Relaxed structures: P-3m1 Ta2C(0001) on F-43m InSb(111)A

9 cells of Ta2C(0001) on 4 of InSb(111)A, with [2-1-10] along [10-1]; the film is strained by −0.8% and −0.8% in the plane and +0.7% along its normal. The learned potential PET-MAD placed the film on the substrate, for up to three pairs of terminations. DFT then relaxed up to 6 Å on each side of the interface, with the rest of the substrate held and the rest of the film rigid, and the same atoms of each slab alone.

The strained slab of P-3m1 Ta2C(0001) alone (27 C and 54 Ta atoms), relaxed in r2SCAN+rVV10:
81
Lattice="9.2313 0 0 -4.6157 7.9946 0 0 0 25.6" pbc="T T F"
Ta 1.317 1.688 6.593
Ta 4.394 1.688 6.593
Ta 7.471 1.688 6.593
Ta -0.221 4.353 6.593
Ta 2.856 4.353 6.593
Ta 5.933 4.353 6.593
Ta -1.76 7.018 6.593
Ta 1.317 7.018 6.593
Ta 4.394 7.018 6.593
C -0.215 2.573 7.828
C 2.862 2.573 7.828
C 5.94 2.573 7.828
C -1.753 5.238 7.828
C 1.324 5.238 7.828
C 4.401 5.238 7.828
C -3.292 7.902 7.828
C -0.215 7.902 7.828
C 2.862 7.902 7.828
Ta -0.207 0.792 9.076
Ta 2.87 0.792 9.076
Ta 5.947 0.792 9.076
Ta -1.746 3.457 9.076
Ta 1.331 3.457 9.076
Ta 4.409 3.457 9.076
Ta -3.284 6.122 9.076
Ta -0.207 6.122 9.076
Ta 2.87 6.122 9.076
Ta 1.301 1.697 11.536
Ta 4.379 1.697 11.536
Ta 7.456 1.697 11.536
Ta -0.237 4.362 11.536
Ta 2.84 4.362 11.536
Ta 5.917 4.362 11.536
Ta -1.776 7.027 11.536
Ta 1.302 7.027 11.536
Ta 4.379 7.027 11.536
C -0.237 2.586 12.8
C 2.84 2.586 12.8
C 5.917 2.586 12.8
C -1.776 5.25 12.8
C 1.302 5.25 12.8
C 4.379 5.25 12.8
C -3.314 7.915 12.8
C -0.237 7.915 12.8
C 2.84 7.915 12.8
Ta -0.237 0.809 14.064
Ta 2.84 0.809 14.064
Ta 5.917 0.809 14.064
Ta -1.776 3.474 14.064
Ta 1.302 3.474 14.064
Ta 4.379 3.474 14.064
Ta -3.314 6.139 14.064
Ta -0.237 6.139 14.064
Ta 2.84 6.139 14.064
Ta 1.306 1.701 16.483
Ta 4.383 1.701 16.483
Ta 7.46 1.701 16.483
Ta -0.232 4.366 16.483
Ta 2.845 4.366 16.483
Ta 5.922 4.366 16.483
Ta -1.771 7.031 16.483
Ta 1.306 7.031 16.483
Ta 4.383 7.031 16.483
C -0.233 2.59 17.746
C 2.844 2.59 17.746
C 5.921 2.59 17.746
C -1.771 5.255 17.746
C 1.306 5.255 17.746
C 4.383 5.255 17.746
C -3.31 7.92 17.746
C -0.233 7.92 17.746
C 2.844 7.92 17.746
Ta -0.236 0.814 19.026
Ta 2.841 0.814 19.026
Ta 5.918 0.814 19.026
Ta -1.775 3.478 19.026
Ta 1.303 3.478 19.026
Ta 4.38 3.478 19.026
Ta -3.313 6.143 19.026
Ta -0.236 6.143 19.026
Ta 2.841 6.143 19.026

The interface (27 C, 24 In, 24 Sb and 54 Ta atoms), relaxed in r2SCAN+rVV10:
129
Lattice="9.2313 0 0 -4.6157 7.9946 0 0 0 50.4" pbc="T T F"
Sb 4.703 0.044 7.465
Sb 9.156 0.042 7.469
Sb 6.927 3.902 7.466
In 2.316 0.722 8.756
In 6.93 1.331 8.762
In -0.515 5.628 8.752
In 5.147 5.63 8.758
Sb 2.31 1.347 11.512
Sb 0.013 5.321 11.513
Sb 4.603 5.32 11.513
Sb 6.924 1.331 11.576
In 0 2.665 12.47
In 4.616 2.665 12.47
In -2.308 6.662 12.47
In 2.308 6.662 12.47
Sb 0 2.665 15.297
Sb 4.616 2.665 15.297
Sb -2.308 6.662 15.297
Sb 2.308 6.662 15.297
In 0 0 16.239
In 4.616 0 16.239
In -2.308 3.997 16.239
In 2.308 3.997 16.239
Sb 0 0 19.066
Sb 4.616 0 19.066
Sb -2.308 3.997 19.066
Sb 2.308 3.997 19.066
In 2.308 1.332 20.008
In 6.923 1.332 20.008
In 0 5.33 20.008
In 4.616 5.33 20.008
Sb 2.308 1.332 22.834
Sb 6.923 1.332 22.834
Sb 0 5.33 22.834
Sb 4.616 5.33 22.834
In -2.338 6.686 23.566
In 4.631 2.64 23.782
In 0.001 2.676 23.881
In 2.306 6.7 23.899
Sb 0.252 0.9 26.048
In 2.784 5.482 26.374
Sb 4.208 3.009 26.555
In 2.113 1.613 28.131
In 7.949 1.581 28.274
In 6.201 3.961 28.303
Sb 1.03 4.565 28.478
Sb 4.45 6.544 28.479
Sb -0.293 7.52 28.465
Ta 2.724 0.219 30.715
Ta 8.878 0.221 30.743
Ta 5.847 0.259 30.733
Ta 1.186 2.871 30.712
Ta 4.278 2.884 30.716
Ta 7.314 2.877 30.716
Ta 5.797 5.526 30.731
Ta -0.37 5.575 30.725
Ta 2.738 5.557 30.735
C 4.273 1.108 31.949
C 2.732 3.767 31.949
C 1.19 6.443 31.947
C 1.19 1.105 31.987
C 7.367 1.121 32.012
C -0.346 3.772 31.957
C 5.791 3.764 31.996
C -1.894 6.446 31.976
C 4.281 6.437 31.996
Ta -0.331 2.003 33.227
Ta 2.745 1.992 33.214
Ta 5.82 1.99 33.233
Ta -1.871 4.66 33.219
Ta 1.204 4.656 33.214
Ta 4.269 4.653 33.229
Ta -3.406 7.325 33.229
Ta -0.334 7.322 33.215
Ta 2.736 7.321 33.237
Ta 2.722 0.234 35.68
Ta 5.799 0.234 35.68
Ta 8.876 0.234 35.68
Ta 1.183 2.899 35.68
Ta 4.26 2.899 35.68
Ta 7.337 2.899 35.68
Ta -0.355 5.564 35.68
Ta 2.722 5.564 35.68
Ta 5.799 5.564 35.68
C 1.183 1.122 36.944
C 4.26 1.122 36.944
C 7.337 1.122 36.944
C -0.356 3.787 36.944
C 2.722 3.787 36.944
C 5.799 3.787 36.944
C -1.894 6.452 36.944
C 1.183 6.452 36.944
C 4.26 6.452 36.944
Ta -0.356 2.011 38.208
Ta 2.722 2.011 38.208
Ta 5.799 2.011 38.208
Ta -1.894 4.676 38.208
Ta 1.183 4.676 38.208
Ta 4.26 4.676 38.208
Ta -3.433 7.34 38.208
Ta -0.355 7.34 38.208
Ta 2.722 7.34 38.208
Ta 2.726 0.238 40.627
Ta 5.803 0.238 40.627
Ta 8.88 0.238 40.627
Ta 1.188 2.903 40.627
Ta 4.265 2.903 40.627
Ta 7.342 2.903 40.627
Ta -0.351 5.568 40.627
Ta 2.726 5.568 40.627
Ta 5.803 5.568 40.627
C 1.187 1.127 41.891
C 4.264 1.127 41.891
C 7.342 1.127 41.891
C -0.351 3.792 41.891
C 2.726 3.792 41.891
C 5.803 3.792 41.891
C -1.89 6.457 41.891
C 1.187 6.457 41.891
C 4.264 6.457 41.891
Ta -0.355 2.015 43.17
Ta 2.723 2.015 43.17
Ta 5.8 2.015 43.17
Ta -1.893 4.68 43.17
Ta 1.184 4.68 43.17
Ta 4.261 4.68 43.17
Ta -3.432 7.345 43.17
Ta -0.355 7.345 43.17
Ta 2.723 7.345 43.17
